Relaxed structures: R-3 SbI3(01-12) on Pnma YCuS2(101)

2 cells of SbI3(01-12) on 2 of YCuS2(101), with [01-1-1] along [010]; the film is strained by −0.6% and −3.4% in the plane and +1.4% along its normal. The learned potential PET-MAD placed the film on the substrate, for up to three pairs of terminations. DFT then relaxed up to 6 Å on each side of the interface, with the rest of the substrate held and the rest of the film rigid, and the same atoms of each slab alone.

The interface (32 Cu, 48 I, 64 S, 16 Sb and 32 Y atoms), relaxed in r2SCAN+rVV10:
192
Lattice="7.8602 0 0 0 14.775 0 0 0 57.6" pbc="T T F"
S 2.942 13.543 6.783
S 6.872 13.543 6.783
Cu 2.939 0.883 7.425
Cu 6.869 0.883 7.425
S 2.946 8.019 7.727
S 6.876 8.019 7.727
Cu 0.978 9.18 7.823
Cu 4.908 9.18 7.823
S 0.976 1.746 8.24
S 4.907 1.746 8.24
Y 0.978 13.673 8.478
Y 4.907 13.673 8.478
Y 0.982 6.372 8.832
Y 4.912 6.372 8.832
S 0.982 10.989 9.118
S 4.912 10.989 9.118
S 2.947 4.801 9.583
S 6.877 4.801 9.583
Y 2.942 2.073 10.171
Y 6.872 2.073 10.171
Y 2.947 9.597 10.201
Y 6.877 9.597 10.201
S 2.945 14.127 10.571
S 6.875 14.127 10.571
S 0.982 7.755 11.074
S 4.912 7.755 11.074
Cu 2.952 6.309 11.307
Cu 6.882 6.309 11.307
Cu 0.982 0.026 11.751
Cu 4.912 0.026 11.751
S 0.977 2.325 11.954
S 4.907 2.325 11.954
S 2.948 10.79 12.559
S 6.878 10.79 12.559
Cu 2.948 13.07 12.673
Cu 6.878 13.07 12.673
Cu 0.983 6.803 13.194
Cu 4.913 6.803 13.194
S 2.948 5.438 13.446
S 6.878 5.438 13.446
S 0.983 13.757 13.88
S 4.913 13.757 13.88
Y 0.983 3.638 14.282
Y 4.913 3.638 14.282
Y 0.983 11.002 14.333
Y 4.913 11.002 14.333
S 0.983 8.36 14.864
S 4.913 8.36 14.864
S 2.948 2.145 15.263
S 6.878 2.145 15.263
Y 2.948 6.867 15.845
Y 6.878 6.867 15.845
Y 2.948 14.278 15.794
Y 6.878 14.278 15.794
S 2.948 11.523 16.247
S 6.878 11.523 16.247
S 0.983 5.067 16.681
S 4.913 5.067 16.681
Cu 2.948 3.702 16.933
Cu 6.878 3.702 16.933
Cu 0.983 12.21 17.454
Cu 4.913 12.21 17.454
S 0.983 14.49 17.568
S 4.913 14.49 17.568
S 2.948 8.163 18.207
S 6.878 8.163 18.207
Cu 2.948 10.443 18.322
Cu 6.878 10.443 18.322
Cu 0.983 4.177 18.843
Cu 4.913 4.177 18.843
S 2.948 2.811 19.095
S 6.878 2.811 19.095
S 0.983 11.131 19.528
S 4.913 11.131 19.528
Y 0.983 1.012 19.93
Y 4.913 1.012 19.93
Y 0.983 8.376 19.981
Y 4.913 8.376 19.981
S 0.983 5.734 20.512
S 4.913 5.734 20.512
S 2.948 14.293 20.912
S 6.878 14.293 20.912
Y 2.948 11.652 21.442
Y 6.878 11.652 21.442
Y 2.948 4.24 21.494
Y 6.878 4.24 21.494
S 2.948 8.896 21.896
S 6.878 8.896 21.896
S 0.983 2.441 22.329
S 4.913 2.441 22.329
Cu 2.948 1.076 22.581
Cu 6.878 1.076 22.581
Cu 0.983 9.584 23.102
Cu 4.913 9.584 23.102
S 0.983 11.864 23.217
S 4.913 11.864 23.217
S 2.886 5.568 23.801
S 6.842 5.566 23.803
Cu 2.886 7.859 23.994
Cu 6.864 7.855 23.986
Cu 4.942 1.517 24.47
Cu 1.037 1.562 24.499
S 6.921 0.136 24.704
S 2.985 0.168 24.753
S 0.945 8.52 25.197
S 4.87 8.502 25.152
Y 4.857 5.715 25.557
Y 0.937 5.756 25.596
Y 1.038 13.118 25.609
Y 4.942 13.096 25.623
S 1.009 3.072 26.237
S 4.983 3.056 26.166
S 2.97 11.622 26.575
S 6.933 11.65 26.637
Y 6.917 1.452 26.997
Y 2.961 8.95 27.139
Y 6.767 8.976 27.124
Y 3.012 1.554 27.151
S 6.809 6.21 27.414
S 2.88 6.178 27.508
S 1.051 14.609 28.036
S 4.97 14.551 27.999
Cu 2.986 13.289 28.162
Cu 6.964 13.35 28.158
Cu 4.857 6.916 28.311
Cu 0.905 6.75 28.544
S 0.927 9.005 28.938
S 4.88 9.055 28.907
I 3.645 3.193 29.804
I 3.311 11.928 30.434
I 7.717 5.188 30.546
I 7.056 12.351 30.637
Sb 1.207 10.116 31.163
Sb 1.259 2.529 31.552
I 6.428 1.41 32.284
I 2.75 7.716 32.256
I 6.431 8.712 32.348
I 2.702 0.223 32.523
Sb 0.135 6.521 33.241
Sb 0.045 13.624 33.383
I 1.787 3.796 34.003
I 5.492 5.123 34.212
I 1.494 11.289 34.26
I 5.315 12.492 34.263
I 0.516 0.156 36.072
I 4.324 1.432 36.101
I 0.516 7.544 36.072
I 4.324 8.82 36.101
Sb 5.825 6.323 37.009
Sb 5.825 13.71 37.009
I 3.188 5.068 37.866
I 3.188 12.456 37.866
I 7.3 3.885 37.966
I 7.3 11.273 37.966
Sb 4.663 2.634 38.831
Sb 4.663 10.022 38.831
I 6.168 0.136 39.74
I 6.168 7.523 39.74
I 2.111 1.413 39.769
I 2.111 8.801 39.769
I 5.098 3.85 41.616
I 1.046 5.126 41.645
I 5.098 11.237 41.616
I 1.046 12.513 41.645
Sb 2.546 2.629 42.554
Sb 2.546 10.017 42.554
I 7.77 1.374 43.41
I 7.77 8.762 43.41
I 4.022 0.191 43.51
I 4.022 7.579 43.51
Sb 1.385 6.328 44.376
Sb 1.385 13.716 44.376
I 2.889 3.829 45.285
I 6.693 5.107 45.314
I 2.889 11.217 45.285
I 6.693 12.495 45.314
I 1.822 0.131 47.14
I 1.822 7.518 47.14
I 5.61 1.459 47.223
I 5.61 8.846 47.223
Sb 7.228 6.118 48.167
Sb 7.228 13.505 48.167
I 0.805 3.829 48.989
I 4.496 5.004 48.986
I 0.805 11.217 48.989
I 4.496 12.391 48.986
Sb 5.718 2.416 49.849
Sb 5.718 9.803 49.849
I 3.337 1.363 50.759
I 3.337 8.75 50.759
I 7.461 0.003 50.857
I 7.461 7.391 50.857

The strained slab of R-3 SbI3(01-12) alone (48 I and 16 Sb atoms), relaxed in r2SCAN+rVV10:
64
Lattice="7.8602 0 0 0 14.775 0 0 0 33.6" pbc="T T F"
I 7.566 5.265 6.64
I 7.567 12.651 6.639
I 3.828 3.909 6.717
I 3.829 11.297 6.72
Sb 1.454 2.852 7.64
Sb 1.455 10.239 7.643
I 2.683 0.274 8.499
I 6.375 1.435 8.501
I 2.682 7.659 8.498
I 6.377 8.823 8.502
Sb 7.816 6.539 9.323
Sb 7.815 13.925 9.324
I 1.579 3.81 10.263
I 5.365 5.145 10.349
I 1.577 11.199 10.265
I 5.363 12.529 10.348
I 0.486 0.163 12.175
I 4.294 1.439 12.204
I 0.486 7.551 12.175
I 4.294 8.827 12.204
Sb 5.795 6.33 13.113
Sb 5.795 13.717 13.113
I 3.158 5.075 13.969
I 3.158 12.463 13.969
I 7.27 3.892 14.07
I 7.27 11.28 14.07
Sb 4.633 2.641 14.935
Sb 4.633 10.029 14.935
I 6.138 0.143 15.844
I 6.138 7.53 15.844
I 2.081 1.421 15.873
I 2.081 8.808 15.873
I 5.068 3.857 17.72
I 1.016 5.133 17.749
I 5.068 11.245 17.72
I 1.016 12.52 17.749
Sb 2.516 2.636 18.657
Sb 2.516 10.024 18.657
I 7.74 1.381 19.514
I 7.74 8.769 19.514
I 3.992 0.199 19.614
I 3.992 7.586 19.614
Sb 1.355 6.335 20.479
Sb 1.355 13.723 20.479
I 2.859 3.837 21.388
I 6.663 5.114 21.417
I 2.859 11.224 21.388
I 6.663 12.502 21.417
I 1.792 0.138 23.244
I 1.792 7.525 23.244
I 5.58 1.466 23.327
I 5.58 8.853 23.327
Sb 7.198 6.125 24.271
Sb 7.198 13.512 24.271
I 0.776 3.836 25.093
I 4.466 5.011 25.089
I 0.776 11.224 25.093
I 4.466 12.398 25.089
Sb 5.689 2.423 25.952
Sb 5.689 9.811 25.952
I 3.307 1.37 26.862
I 3.307 8.757 26.862
I 7.431 0.01 26.96
I 7.431 7.398 26.96
